Relaxed structures from a DFT study of interstitial H near the interface of amorphous SiO2 on amorphous InGaZnO4

They can include metastable forms and reference structures, such as a clean host or a free molecule. Learned potentials proposed many of the starting structures, and made any amorphous part.

A periodic cell (Ga20HIn20O150Si35Zn20, charge +1), relaxed in r2SCAN:
246
Lattice="11 0 0 0 11 0 0 0 26.3236" pbc="T T T"
O 7.575 9.953 0.096
Si 9.25 10.045 0.104
O 6.734 1.914 0.368
O 9.718 0.496 0.502
O 4.628 3.724 0.544
O 1.429 7.53 0.497
Zn 8.837 2.131 0.595
Zn 0.405 5.749 0.587
Ga 6.282 0.177 0.664
O 2.144 2.499 0.714
O 2.189 10.416 0.798
In 5.339 5.792 0.86
O 9.492 6.011 0.985
O 6.554 7.475 1.164
O 9.842 8.981 1.221
Ga 0.625 8.648 1.909
Zn 3.023 3.827 1.952
In 8.497 7.455 1.982
In 1.914 0.957 2.147
H 3.014 8.709 2.081
O 9.068 3.184 2.2
O 1.064 4.718 2.199
O 6.259 10.931 2.461
O 4.322 5.336 2.654
O 2.545 8.284 2.817
Ga 10.715 3.567 2.863
O 10.837 7.401 3.123
O 0.743 10.184 3.108
O 6.039 2.853 3.176
Zn 5.191 9.482 3.213
O 3.61 10.738 3.223
O 0.478 1.961 3.305
O 3.166 2.417 3.405
Zn 7.881 2.466 3.493
Zn 3.672 6.867 3.719
O 8.119 8.533 3.742
Ga 5.628 4.533 3.769
In 5.024 1.208 3.932
O 7.111 5.628 3.891
Zn 0.768 5.866 3.935
Zn 7.546 10.341 3.971
Ga 2.27 9.863 4.148
O 5.124 7.963 4.316
O 8.593 0.868 4.383
O 10.394 4.46 4.522
In 10.703 0.608 4.688
In 9.936 8.179 4.844
O 2.408 6.103 4.923
Zn 6.856 7.341 4.997
O 5.898 10.573 5.029
Ga 2.627 2.188 5.183
O 1.852 0.505 5.339
O 4.826 4.595 5.434
In 8.463 4.917 5.391
O 7.339 3.147 5.601
O 2.719 8.95 5.653
O 10.712 9.816 5.761
O 4.354 1.889 5.886
O 8.611 6.93 5.912
O 0.198 6.969 6.093
Zn 4.911 9.15 6.057
O 1.932 3.551 6.237
Ga 3.213 4.978 6.275
O 10.27 1.848 6.376
Zn 10.95 3.675 6.394
In 8.129 1.371 6.506
Ga 1.901 7.5 6.499
Ga 5.677 3.488 6.726
O 6.227 7.904 6.984
O 8.22 10.43 7.231
In 2.021 10.46 7.25
O 9.493 4.757 7.307
O 3.045 6.381 7.43
Ga 10.022 6.62 7.529
O 6.201 1.768 7.613
Zn 10.08 9.812 7.63
O 4.234 10.125 7.614
Ga 4.54 0.943 7.651
O 6.634 4.891 7.66
O 4.058 3.893 7.888
Ga 7.536 8.847 7.88
O 2.759 1.285 8.089
O 1.581 8.594 8.126
O 9.235 8.133 8.29
Zn 5.71 6.581 8.415
Zn 10.463 1.667 8.452
O 8.57 2.227 8.494
Ga 2.45 3.038 8.452
O 0.355 10.968 8.482
Ga 7.992 4.032 8.631
O 0.613 3.283 8.739
O 0.389 6.163 8.78
In 2.31 6.974 9.394
Ga 6.777 1.471 9.458
O 4.37 7.634 9.496
O 6.872 9.188 9.573
O 5.002 0.731 9.687
Ga 10.804 4.691 9.675
In 4.769 9.614 9.787
O 6.643 3.304 9.925
Zn 4.859 4.109 9.852
O 8.968 4.93 9.934
Zn 0.931 9.666 10.019
O 3.151 3.029 10.24
O 6.298 6.121 10.426
O 3.503 5.552 10.567
O 2.844 10.134 10.75
O 7.667 0.706 10.859
In 8.373 9.641 10.945
O 10.313 10.37 10.858
In 3.153 1.137 11.021
O 1.393 8.013 11.073
Ga 7.942 5.859 11.232
O 0.555 4.987 11.333
Ga 4.784 6.736 11.329
O 9.778 2.537 11.409
Zn 2.381 4.271 11.529
O 8.962 7.329 11.663
In 7.748 2.65 11.847
Ga 10.582 0.921 11.856
O 1.28 1.633 11.974
O 4.776 8.522 12.027
O 5.702 2.508 12.338
In 0.149 6.927 12.353
Zn 10.575 3.859 12.615
O 7.609 4.649 12.581
In 2.702 8.947 12.742
O 7.588 9.49 12.863
O 3.602 1.117 13.086
O 4.574 5.738 13.071
O 9.918 0.073 13.419
O 2.195 6.881 13.378
Si 5.114 1.547 13.543
O 2.465 4.182 13.457
Ga 5.758 9.209 13.537
O 10.226 5.524 13.636
Zn 8.516 7.899 13.572
O 5.933 0.144 13.658
O 10.413 8.409 13.692
O 1.366 10.188 13.745
Zn 7.907 0.203 13.816
In 5.963 4.237 13.904
Si 3.121 5.639 13.896
In 1.901 2.058 14.011
O 8.214 2.115 14.013
O 10.851 2.705 14.137
Si 10.835 9.906 14.148
O 6.62 7.749 14.389
O 4.07 9.224 14.502
O 5.113 2.551 14.782
Si 9.462 2.572 14.977
Si 9.752 5.479 15.186
O 8.643 6.674 15.397
O 9.081 4.052 15.527
O 6.358 5.304 15.548
O 3.423 5.661 15.482
Si 6.986 6.744 15.625
O 10.367 10.046 15.709
O 2.083 2.042 15.989
O 0.029 5.715 16.126
Si 4.038 9.703 16.074
O 9.72 1.571 16.213
O 5.371 10.598 16.26
O 7.886 10.793 16.422
O 2.728 10.538 16.487
Si 9.494 0.029 16.648
Si 3.58 5.126 17.013
O 6.634 7.429 17.04
Si 2.45 1.014 17.146
O 4.379 3.745 17.056
O 4.198 8.469 17.089
Si 6.501 0.194 17.226
O 6.299 1.791 17.383
O 2.078 4.96 17.618
Si 0.569 5.539 17.63
Si 4.95 2.534 17.931
Si 5.241 7.514 17.873
O 3.775 1.422 18.007
O 4.442 6.121 17.965
O 1.246 0.928 18.223
O 9.886 10.788 18.184
O 0.573 7.03 18.269
O 10.568 4.587 18.487
O 6.47 10.53 18.703
Si 10.89 0.733 19.051
O 10.055 2.103 19.276
O 5.714 8.088 19.322
O 5.35 3.105 19.403
O 2.603 8.154 19.595
Si 1.165 7.412 19.709
Si 10.311 3.614 19.755
Si 5.872 9.615 19.89
O 4.355 9.995 20.342
O 3.088 3.966 20.406
O 0.226 0.055 20.47
O 1.377 6.051 20.544
O 0.166 8.412 20.497
Si 4.671 3.846 20.65
O 0.616 3.553 20.692
O 9.085 4.152 20.7
O 5.187 5.371 20.864
Si 3.325 8.868 20.866
Si 1.767 4.586 21.071
O 6.753 9.776 21.23
Si 0.589 9.746 21.329
O 2.167 9.631 21.7
O 4.028 7.694 21.755
O 4.94 3.006 22.006
Si 4.98 6.426 22.069
Si 8.796 3.972 22.281
O 6.469 6.944 22.386
O 7.521 3.024 22.521
O 1.924 4.731 22.669
O 10.808 9.813 22.723
Si 6.735 10.344 22.767
O 6.06 0.815 22.852
O 8.891 8.018 22.877
Si 6.086 2.415 22.968
O 10.133 3.426 23.007
O 8.5 5.396 23.078
Si 7.811 6.885 23.234
O 8.305 10.575 23.153
O 4.354 5.608 23.359
Si 9.428 9.457 23.434
O 6.036 9.325 23.787
Si 2.895 5.087 23.89
O 5.742 2.876 24.489
Si 10.547 3.431 24.575
O 2.301 6.361 24.724
O 0.719 2.349 24.819
O 2.937 3.728 24.793
O 7.505 6.936 24.84
O 2.802 9.099 25.039
O 9.726 9.401 25.02
O 2.98 0.943 25.09
O 10.879 4.925 25.172
O 9.12 3.156 25.338
Si 2.233 2.382 25.411
In 8.674 5.27 25.592
In 6.109 8.47 25.622
Si 2.659 7.604 25.696
Si 3.176 10.492 25.84
Si 5.937 3.21 26.052
O 4.193 7.311 26.249
O 6.842 4.566 26.277
O 4.786 10.33 26.27

A periodic cell (Ga20HIn20O150Si35Zn20, net moment 1 μB), relaxed in r2SCAN:
246
Lattice="11 0 0 0 11 0 0 0 26.3236" pbc="T T T"
Si 9.338 10.087 0.115
O 4.789 10.312 0.052
O 7.647 9.974 0.19
O 6.769 1.895 0.404
O 9.792 0.556 0.454
O 1.549 7.524 0.496
Zn 8.87 2.156 0.624
O 4.693 3.734 0.576
H 2.405 5.133 0.646
Zn 0.522 5.759 0.596
Ga 6.308 0.167 0.739
O 2.167 2.531 0.727
O 2.143 10.476 0.81
In 5.411 5.792 0.91
O 9.608 6.036 0.982
O 6.676 7.449 1.146
O 10.014 9.039 1.182
In 8.664 7.557 1.914
Ga 0.912 8.719 1.917
Zn 2.981 3.928 1.965
In 1.895 1.029 2.198
O 9.018 3.24 2.208
O 1.006 4.749 2.295
O 6.061 10.79 2.498
O 4.324 5.42 2.679
Zn 4.615 9.393 2.707
O 2.708 8.468 2.833
Ga 10.645 3.612 2.92
O 10.945 7.485 3.107
O 0.736 10.258 3.135
O 5.997 2.848 3.171
O 0.434 2.018 3.335
O 3.511 10.948 3.333
O 3.126 2.572 3.427
Zn 7.848 2.483 3.506
Zn 3.662 6.999 3.74
O 8.161 8.546 3.68
Ga 5.559 4.518 3.791
O 7.021 5.633 3.936
Zn 7.401 10.286 3.877
In 5.037 1.212 4.014
Zn 0.763 5.922 3.983
O 8.556 0.82 4.25
Ga 2.246 9.858 4.154
O 5.135 8.228 4.256
O 10.33 4.525 4.553
In 10.643 0.612 4.672
In 9.949 8.196 4.811
O 2.426 6.151 4.942
Zn 6.828 7.411 4.878
Ga 2.557 2.233 5.161
O 6.157 10.888 5.288
O 1.756 0.577 5.391
In 8.372 4.947 5.43
O 4.768 4.591 5.454
O 7.283 3.142 5.582
O 2.655 9.02 5.706
O 10.605 9.843 5.786
O 4.258 1.905 5.913
O 8.593 6.973 5.88
Zn 5.024 9.313 5.974
O 0.198 6.995 6.099
O 10.108 1.857 6.327
O 1.867 3.574 6.275
Ga 3.161 4.993 6.29
In 7.923 1.235 6.373
Zn 10.865 3.652 6.369
Ga 1.901 7.536 6.516
Ga 5.628 3.503 6.736
O 6.209 7.938 6.944
In 1.988 10.494 7.249
O 9.445 4.777 7.315
O 3.026 6.4 7.45
Ga 10.007 6.629 7.513
O 8.177 10.487 7.461
O 6.131 1.825 7.619
O 6.601 4.91 7.648
O 4.242 10.146 7.576
Ga 4.502 0.966 7.661
Zn 10.044 9.824 7.659
O 4.005 3.91 7.904
Ga 7.518 8.82 7.889
O 2.742 1.27 8.195
O 1.567 8.621 8.172
O 9.219 8.121 8.302
Zn 10.354 1.657 8.361
Ga 2.392 3.041 8.445
Zn 5.657 6.603 8.363
O 0.321 -0.001 8.476
O 8.484 2.219 8.462
Ga 7.957 4.028 8.614
O 0.552 3.256 8.737
O 0.365 6.156 8.779
Ga 6.812 1.468 9.418
In 2.283 6.967 9.403
O 4.351 7.629 9.493
O 6.84 9.09 9.598
O 5.025 0.714 9.692
Ga 10.771 4.677 9.662
In 4.757 9.611 9.741
Zn 4.832 4.108 9.844
O 6.616 3.301 9.928
O 8.938 4.899 9.94
Zn 0.927 9.653 9.987
O 3.12 3.04 10.243
O 6.273 6.098 10.423
O 3.474 5.561 10.581
O 2.839 10.119 10.737
O 7.667 0.696 10.857
In 8.359 9.626 10.901
O 10.308 10.33 10.853
In 3.141 1.128 10.967
O 1.382 8.006 11.088
Ga 7.918 5.848 11.222
O 0.53 4.974 11.324
Ga 4.772 6.733 11.317
O 9.765 2.522 11.412
Zn 2.359 4.271 11.531
O 8.958 7.302 11.661
Ga 10.571 0.899 11.819
In 7.735 2.663 11.813
O 1.269 1.602 11.956
O 4.758 8.503 12.037
O 5.706 2.51 12.348
In 0.135 6.91 12.347
Zn 10.565 3.84 12.611
O 7.605 4.646 12.588
In 2.694 8.937 12.724
O 7.574 9.477 12.827
O 3.599 1.109 13.049
O 4.567 5.723 13.074
O 9.921 0.063 13.403
O 2.185 6.87 13.389
Si 5.103 1.536 13.533
O 2.451 4.172 13.46
Zn 8.509 7.897 13.55
Ga 5.754 9.198 13.522
O 10.234 5.504 13.643
O 5.927 0.134 13.654
Zn 7.906 0.211 13.711
O 10.403 8.398 13.689
O 1.366 10.172 13.75
In 5.951 4.221 13.896
Si 3.114 5.627 13.894
In 1.896 2.031 13.981
O 8.211 2.106 14.005
O 10.852 2.69 14.139
Si 10.831 9.895 14.136
O 6.637 7.75 14.39
O 4.076 9.216 14.505
O 5.089 2.533 14.78
Si 9.459 2.553 14.97
Si 9.755 5.458 15.188
O 8.65 6.654 15.406
O 9.083 4.032 15.531
O 6.355 5.298 15.538
O 3.422 5.649 15.483
Si 6.995 6.732 15.617
O 10.368 10.036 15.7
O 2.11 2.03 15.961
O 0.033 5.692 16.133
Si 4.051 9.694 16.073
O 9.714 1.555 16.213
O 5.382 10.59 16.273
O 2.741 10.528 16.492
O 7.897 10.762 16.467
Si 9.502 0.012 16.649
Si 3.594 5.119 17.011
O 6.645 7.414 17.037
Si 2.472 1.014 17.127
O 4.402 3.745 17.063
O 4.209 8.462 17.094
Si 6.512 0.185 17.238
O 6.318 1.785 17.383
O 2.094 4.949 17.625
Si 0.581 5.516 17.631
Si 4.97 2.528 17.93
Si 5.255 7.507 17.87
O 3.792 1.42 17.998
O 4.452 6.116 17.967
O 1.269 0.946 18.206
O 9.928 10.768 18.179
O 0.573 7.005 18.279
O 10.596 4.553 18.491
O 6.466 10.54 18.725
Si 10.926 0.716 19.042
O 10.081 2.075 19.292
O 5.734 8.082 19.318
O 5.369 3.088 19.408
O 2.611 8.111 19.602
Si 1.163 7.388 19.719
Si 10.355 3.584 19.764
Si 5.873 9.607 19.896
O 4.349 9.972 20.331
O 3.141 4.016 20.422
O 0.292 0.037 20.454
O 0.175 8.403 20.498
O 1.353 6.033 20.568
O 0.674 3.519 20.685
Si 4.723 3.852 20.658
O 9.133 4.127 20.705
O 5.287 5.362 20.859
Si 3.343 8.829 20.865
Si 1.796 4.58 21.087
O 6.737 9.761 21.246
Si 0.621 9.731 21.329
O 4.073 7.663 21.742
O 2.191 9.582 21.713
O 4.979 3.012 22.017
Si 5.042 6.41 22.066
Si 8.842 3.967 22.288
O 6.51 6.959 22.417
O 7.558 3.033 22.536
O 1.954 4.72 22.683
O 10.841 9.831 22.72
O 6.086 0.825 22.848
Si 6.765 10.356 22.773
O 8.927 8.04 22.854
Si 6.123 2.423 22.987
O 10.176 3.418 23.015
O 8.564 5.409 23.042
O 8.344 10.604 23.094
Si 7.876 6.886 23.232
O 4.407 5.57 23.33
Si 9.451 9.482 23.416
O 6.106 9.36 23.84
Si 2.947 5.087 23.888
O 5.795 2.864 24.515
Si 10.605 3.435 24.582
O 2.386 6.399 24.679
O 0.782 2.353 24.807
O 2.996 3.734 24.798
O 7.601 6.933 24.839
O 9.716 9.438 25.001
O 3.046 0.958 25.129
O 2.861 9.119 25.075
O 10.949 4.928 25.169
Si 2.284 2.394 25.431
O 9.181 3.169 25.352
In 8.743 5.274 25.633
In 6.208 8.459 25.65
Si 2.767 7.606 25.698
Si 3.189 10.506 25.897
Si 5.989 3.206 26.083
O 4.317 7.297 26.192
O 6.908 4.556 26.288

A periodic cell (Ga20HIn20O150Si35Zn20, net moment 1 μB), relaxed in r2SCAN:
246
Lattice="11 0 0 0 11 0 0 0 26.3236" pbc="T T T"
O 7.566 9.96 0.08
Si 9.241 10.033 0.102
O 6.734 1.915 0.35
O 9.72 0.489 0.469
O 4.619 3.716 0.536
O 1.419 7.538 0.482
Zn 8.838 2.122 0.592
Zn 0.406 5.753 0.588
Ga 6.276 0.182 0.662
O 2.131 2.504 0.705
O 2.186 10.43 0.784
In 5.327 5.795 0.868
O 9.498 6.008 0.995
O 6.554 7.471 1.155
O 9.824 8.974 1.224
Ga 0.609 8.645 1.916
Zn 3.008 3.834 1.955
In 8.486 7.431 2.017
In 1.912 0.96 2.147
H 3.005 8.711 2.078
O 9.063 3.189 2.184
O 1.062 4.722 2.192
O 6.258 10.938 2.457
O 4.303 5.335 2.652
O 2.525 8.285 2.807
Ga 10.708 3.571 2.856
O 10.825 7.403 3.131
O 0.734 10.188 3.103
O 6.035 2.867 3.167
Zn 5.186 9.484 3.202
O 3.603 10.739 3.212
O 0.47 1.964 3.297
O 3.161 2.422 3.399
Zn 7.877 2.474 3.487
Zn 3.659 6.873 3.714
Ga 5.626 4.546 3.765
O 8.11 8.537 3.763
In 5.021 1.217 3.925
O 7.113 5.645 3.877
Zn 0.761 5.869 3.936
Zn 7.537 10.346 3.983
Ga 2.263 9.866 4.143
O 5.112 7.966 4.308
O 8.589 0.877 4.377
O 10.393 4.462 4.518
In 10.696 0.609 4.685
O 2.399 6.11 4.926
In 9.93 8.191 4.861
Zn 6.847 7.347 5.001
O 5.882 10.58 5.027
Ga 2.621 2.198 5.176
O 1.851 0.514 5.33
O 4.825 4.609 5.434
In 8.462 4.925 5.385
O 7.329 3.155 5.605
O 2.711 8.953 5.651
O 10.741 9.82 5.778
O 4.348 1.901 5.885
O 8.606 6.935 5.937
Zn 4.895 9.151 6.045
O 0.19 6.97 6.108
O 1.928 3.555 6.246
Ga 3.208 4.984 6.272
O 10.265 1.851 6.378
Zn 10.942 3.678 6.386
In 8.12 1.373 6.499
Ga 1.895 7.505 6.502
Ga 5.672 3.49 6.721
O 6.208 7.9 6.977
O 8.214 10.422 7.208
In 2 10.466 7.239
O 9.485 4.755 7.319
O 3.039 6.383 7.434
Ga 10.005 6.626 7.538
Ga 4.531 0.945 7.638
O 6.195 1.764 7.617
Zn 10.068 9.819 7.633
O 4.225 10.127 7.61
O 6.622 4.888 7.675
O 4.054 3.896 7.89
Ga 7.526 8.841 7.86
O 2.755 1.283 8.098
O 1.588 8.599 8.141
O 9.223 8.141 8.316
Zn 10.46 1.671 8.445
Ga 2.444 3.039 8.446
Zn 5.696 6.575 8.404
O 8.56 2.218 8.5
O 0.347 10.97 8.492
Ga 7.993 4.029 8.625
O 0.609 3.282 8.748
O 0.373 6.174 8.798
In 2.306 6.964 9.396
Ga 6.777 1.461 9.457
O 4.367 7.626 9.503
O 6.856 9.194 9.553
O 4.999 0.73 9.695
Ga 10.799 4.688 9.676
Zn 4.857 4.108 9.836
In 4.756 9.613 9.761
O 6.641 3.297 9.932
O 8.963 4.906 9.952
Zn 0.937 9.652 10.002
O 3.148 3.027 10.241
O 6.301 6.124 10.436
O 3.502 5.548 10.577
O 2.843 10.127 10.757
O 7.67 0.7 10.87
In 8.376 9.62 10.902
O 10.32 10.342 10.867
In 3.158 1.131 11.01
O 1.395 8.006 11.084
Ga 7.941 5.854 11.234
O 0.555 4.977 11.338
Ga 4.783 6.735 11.326
O 9.784 2.523 11.417
Zn 2.381 4.264 11.53
O 8.972 7.316 11.665
Ga 10.587 0.903 11.841
In 7.751 2.665 11.826
O 1.283 1.617 11.979
O 4.769 8.51 12.04
O 5.711 2.506 12.354
In 0.146 6.917 12.35
Zn 10.584 3.843 12.617
O 7.61 4.65 12.594
In 2.698 8.94 12.732
O 7.579 9.477 12.825
O 3.608 1.112 13.086
O 4.572 5.732 13.083
O 9.929 0.068 13.42
O 2.188 6.873 13.391
O 2.465 4.173 13.464
Ga 5.758 9.205 13.529
Si 5.117 1.541 13.55
O 10.225 5.51 13.639
Zn 8.515 7.904 13.559
O 5.938 0.137 13.665
Zn 7.915 0.209 13.712
O 10.41 8.4 13.7
O 1.37 10.174 13.765
In 5.959 4.23 13.901
Si 3.118 5.633 13.899
In 1.903 2.044 14.006
O 8.217 2.108 14.005
O 10.856 2.699 14.151
Si 10.836 9.896 14.152
O 6.64 7.764 14.404
O 4.073 9.221 14.507
O 5.113 2.541 14.793
Si 9.46 2.558 14.975
Si 9.75 5.463 15.184
O 8.648 6.659 15.411
O 9.077 4.038 15.532
O 6.35 5.308 15.544
O 3.415 5.659 15.489
Si 6.994 6.74 15.628
O 10.362 10.035 15.713
O 2.089 2.03 15.987
O 0.033 5.695 16.123
Si 4.042 9.698 16.076
O 9.709 1.558 16.216
O 5.366 10.602 16.271
O 2.73 10.525 16.502
O 7.885 10.77 16.464
Si 9.489 0.016 16.653
Si 3.58 5.125 17.016
Si 2.457 1.007 17.147
O 4.378 3.744 17.06
O 6.643 7.416 17.051
O 4.207 8.463 17.091
Si 6.499 0.191 17.237
O 6.305 1.791 17.388
O 2.08 4.96 17.63
Si 0.567 5.53 17.627
Si 4.954 2.532 17.93
Si 5.247 7.508 17.876
O 3.781 1.418 18.009
O 4.444 6.117 17.971
O 1.258 0.931 18.232
O 9.906 10.775 18.185
O 0.558 7.024 18.263
O 10.569 4.576 18.484
O 6.449 10.538 18.719
Si 10.899 0.726 19.052
O 10.058 2.092 19.274
O 5.714 8.085 19.326
O 5.35 3.103 19.402
O 2.589 8.146 19.591
Si 1.149 7.408 19.703
Si 10.313 3.604 19.751
Si 5.861 9.611 19.898
O 4.342 9.982 20.349
O 3.09 3.982 20.4
O 0.234 0.053 20.474
O 1.355 6.047 20.539
O 0.153 8.412 20.489
Si 4.672 3.843 20.65
O 0.621 3.544 20.685
O 9.083 4.139 20.688
O 5.204 5.361 20.867
Si 3.314 8.852 20.865
Si 1.764 4.587 21.067
O 6.745 9.775 21.234
Si 0.581 9.739 21.331
O 4.017 7.673 21.745
O 2.157 9.61 21.704
O 4.928 2.991 21.999
Si 4.982 6.417 22.07
Si 8.788 3.967 22.271
O 6.462 6.951 22.387
O 7.51 3.019 22.502
O 1.92 4.736 22.662
O 10.799 9.809 22.723
Si 6.73 10.339 22.773
O 6.057 0.811 22.855
O 8.886 8.015 22.859
Si 6.079 2.411 22.966
O 10.123 3.422 22.997
O 8.492 5.396 23.045
Si 7.811 6.88 23.229
O 8.301 10.571 23.152
O 4.351 5.597 23.352
Si 9.419 9.447 23.436
O 6.031 9.318 23.786
Si 2.887 5.093 23.888
O 5.736 2.883 24.479
Si 10.539 3.436 24.568
O 2.296 6.378 24.7
O 0.714 2.354 24.802
O 2.927 3.736 24.788
O 7.515 6.931 24.832
O 2.797 9.109 25.026
O 9.715 9.378 25.018
O 2.974 0.953 25.072
O 10.873 4.93 25.159
O 9.115 3.157 25.331
Si 2.225 2.387 25.407
In 8.671 5.27 25.615
In 6.106 8.467 25.629
Si 2.651 7.615 25.688
Si 3.172 10.502 25.83
Si 5.93 3.211 26.049
O 4.183 7.314 26.237
O 6.83 4.57 26.265
O 4.782 10.343 26.252

A periodic cell (Ga20HIn20O150Si35Zn20, net moment 1 μB), relaxed in r2SCAN:
246
Lattice="11 0 0 0 11 0 0 0 26.3236" pbc="T T T"
O 6.808 4.619 0.026
O 7.471 9.991 0.001
Si 9.133 10.047 0.081
O 6.692 1.941 0.393
O 9.619 0.487 0.484
O 4.584 3.754 0.541
Zn 8.823 2.155 0.624
O 1.482 7.6 0.591
Ga 6.226 0.21 0.688
O 2.15 2.523 0.725
Zn 0.355 5.752 0.676
O 2.097 10.523 0.728
In 5.249 5.838 0.888
O 9.438 6.097 0.989
O 9.655 8.971 1.224
O 6.299 7.679 1.306
Ga 0.405 8.706 1.822
H 2.721 7.919 1.947
Zn 3.024 3.843 1.995
In 8.287 7.367 2.057
In 2.016 0.967 2.19
O 9.081 3.238 2.193
O 1.079 4.708 2.201
O 6.203 10.746 2.45
Zn 5.106 9.081 2.634
O 4.373 5.314 2.714
O 3.184 8.213 2.75
Ga 10.75 3.522 2.87
O 10.998 7.385 3.098
O 0.845 10.047 3.058
O 0.456 1.878 3.229
O 6.07 2.754 3.157
O 3.649 10.769 3.198
O 3.179 2.449 3.42
Zn 7.931 2.413 3.48
Ga 5.699 4.441 3.758
O 7.15 5.622 3.847
O 8.19 8.497 3.784
Zn 7.536 10.281 3.88
In 5.088 1.093 3.976
Zn 0.868 5.829 3.959
Zn 3.945 6.81 3.977
Ga 2.418 9.662 3.969
O 8.67 0.796 4.26
O 5.297 8.131 4.379
O 10.476 4.418 4.524
In 10.746 0.567 4.696
In 10.03 8.121 4.813
O 2.505 6.053 4.951
Zn 6.943 7.327 5.071
Ga 2.652 2.166 5.184
O 1.847 0.512 5.313
In 8.526 4.857 5.35
O 6.26 10.847 5.273
O 4.881 4.571 5.429
O 7.367 3.112 5.566
O 2.713 8.914 5.579
O 10.683 9.783 5.769
O 4.357 1.849 5.882
O 8.702 6.861 5.9
Zn 5.158 9.299 6.006
O 0.277 6.911 6.075
O 10.194 1.797 6.347
O 1.952 3.511 6.283
Ga 3.265 4.919 6.324
In 8.001 1.195 6.381
Zn 10.958 3.588 6.408
Ga 1.98 7.467 6.486
Ga 5.731 3.472 6.722
O 6.31 7.9 7.017
In 2.054 10.431 7.162
O 9.519 4.703 7.305
O 3.132 6.364 7.441
Ga 10.072 6.563 7.496
O 4.289 10.11 7.547
O 8.263 10.453 7.486
O 6.203 1.785 7.609
Zn 10.128 9.759 7.646
Ga 4.561 0.936 7.652
O 6.655 4.874 7.666
O 4.074 3.851 7.884
Ga 7.607 8.797 7.96
O 2.788 1.228 8.133
O 1.644 8.571 8.094
O 9.304 8.066 8.302
Zn 10.415 1.589 8.383
Ga 2.444 2.988 8.433
Zn 5.711 6.569 8.401
O 8.549 2.18 8.475
O 0.411 10.939 8.452
Ga 8.028 3.998 8.603
O 0.602 3.206 8.744
O 0.44 6.098 8.754
Ga 6.869 1.443 9.418
In 2.329 6.951 9.383
O 4.386 7.625 9.51
O 6.894 9.084 9.643
O 5.067 0.697 9.675
Ga 10.821 4.639 9.659
Zn 4.884 4.087 9.833
In 4.801 9.6 9.754
O 6.669 3.277 9.925
O 8.986 4.905 9.927
Zn 0.978 9.671 9.976
O 3.165 3.017 10.229
O 6.3 6.085 10.428
O 3.518 5.539 10.571
O 2.878 10.12 10.752
O 10.347 10.36 10.835
O 7.692 0.692 10.89
In 8.408 9.633 10.944
In 3.182 1.124 10.992
O 1.4 8.012 11.053
Ga 7.955 5.845 11.209
O 0.566 4.974 11.323
Ga 4.796 6.728 11.323
O 9.787 2.54 11.41
Zn 2.393 4.256 11.517
O 8.977 7.309 11.663
Ga 10.597 0.921 11.816
In 7.75 2.67 11.814
O 1.298 1.619 11.96
O 4.778 8.5 12.049
In 0.15 6.924 12.323
O 5.711 2.522 12.352
Zn 10.584 3.858 12.608
O 7.625 4.656 12.587
In 2.704 8.944 12.722
O 7.593 9.472 12.856
O 3.612 1.121 13.076
O 4.578 5.731 13.085
O 9.934 0.075 13.389
O 2.192 6.877 13.369
Si 5.12 1.549 13.545
O 2.466 4.176 13.454
Ga 5.758 9.208 13.533
O 5.939 0.142 13.646
O 10.239 5.524 13.632
Zn 8.517 7.886 13.565
Zn 7.917 0.22 13.704
O 10.415 8.406 13.68
O 1.372 10.177 13.761
In 5.97 4.233 13.896
Si 3.117 5.636 13.889
In 1.904 2.047 13.991
O 8.217 2.115 13.996
O 10.859 2.708 14.137
Si 10.832 9.904 14.133
O 6.619 7.765 14.416
O 4.065 9.246 14.506
O 5.12 2.544 14.793
Si 9.462 2.569 14.959
Si 9.749 5.473 15.172
O 8.64 6.666 15.396
O 9.076 4.048 15.515
O 6.348 5.306 15.548
O 3.393 5.673 15.485
Si 6.984 6.742 15.631
O 10.333 10.047 15.69
O 2.078 2.038 15.976
O 0.02 5.707 16.125
Si 4.03 9.729 16.071
O 9.712 1.575 16.205
O 5.34 10.657 16.258
O 2.712 10.538 16.519
O 7.863 10.809 16.452
Si 9.473 0.036 16.635
Si 3.559 5.147 17.013
Si 2.435 1.027 17.15
O 4.358 3.767 17.065
O 6.643 7.409 17.062
O 4.221 8.496 17.086
Si 6.478 0.229 17.227
O 6.284 1.825 17.411
O 2.061 4.98 17.637
Si 0.547 5.547 17.63
Si 4.926 2.559 17.945
Si 5.241 7.527 17.875
O 3.754 1.445 18.018
O 4.419 6.146 17.967
O 1.228 0.968 18.233
O 9.883 10.801 18.171
O 0.533 7.044 18.26
O 10.542 4.603 18.495
O 6.426 10.555 18.7
Si 10.864 0.758 19.044
O 10.017 2.123 19.281
O 5.696 8.109 19.329
O 5.309 3.134 19.422
O 2.556 8.181 19.583
Si 1.123 7.431 19.698
Si 10.277 3.634 19.762
Si 5.832 9.642 19.884
O 4.312 10.017 20.329
O 3.051 3.985 20.448
O 0.183 0.077 20.468
O 1.339 6.07 20.533
O 0.12 8.429 20.485
O 0.584 3.565 20.697
Si 4.638 3.876 20.673
O 9.065 4.19 20.719
O 5.143 5.406 20.876
Si 3.277 8.898 20.852
Si 1.721 4.611 21.084
O 6.713 9.832 21.22
Si 0.538 9.763 21.321
O 3.978 7.727 21.744
O 2.116 9.655 21.689
O 4.924 3.05 22.032
Si 4.918 6.459 22.079
Si 8.77 4.01 22.302
O 6.405 6.964 22.421
O 7.509 3.039 22.517
O 1.84 4.779 22.681
O 10.749 9.815 22.712
Si 6.684 10.381 22.763
O 6.031 0.86 22.879
O 8.826 8.026 22.896
Si 6.072 2.459 22.993
O 10.111 3.487 23.033
O 8.435 5.42 23.115
O 8.254 10.585 23.164
Si 7.74 6.907 23.279
O 4.263 5.661 23.361
Si 9.375 9.464 23.439
O 5.947 9.354 23.74
Si 2.804 5.154 23.902
O 5.757 2.952 24.509
Si 10.512 3.468 24.608
O 2.184 6.445 24.701
O 0.684 2.389 24.845
O 2.872 3.807 24.812
O 7.426 6.973 24.886
O 2.966 1.017 25.037
O 2.745 9.164 25.011
O 9.684 9.4 25.023
O 10.838 4.955 25.226
O 9.077 3.178 25.347
Si 2.206 2.434 25.431
In 8.636 5.29 25.622
In 5.991 8.526 25.588
Si 2.611 7.673 25.666
Si 3.112 10.569 25.812
Si 5.912 3.254 26.089
O 4.151 7.321 26.145
O 4.718 10.382 26.262
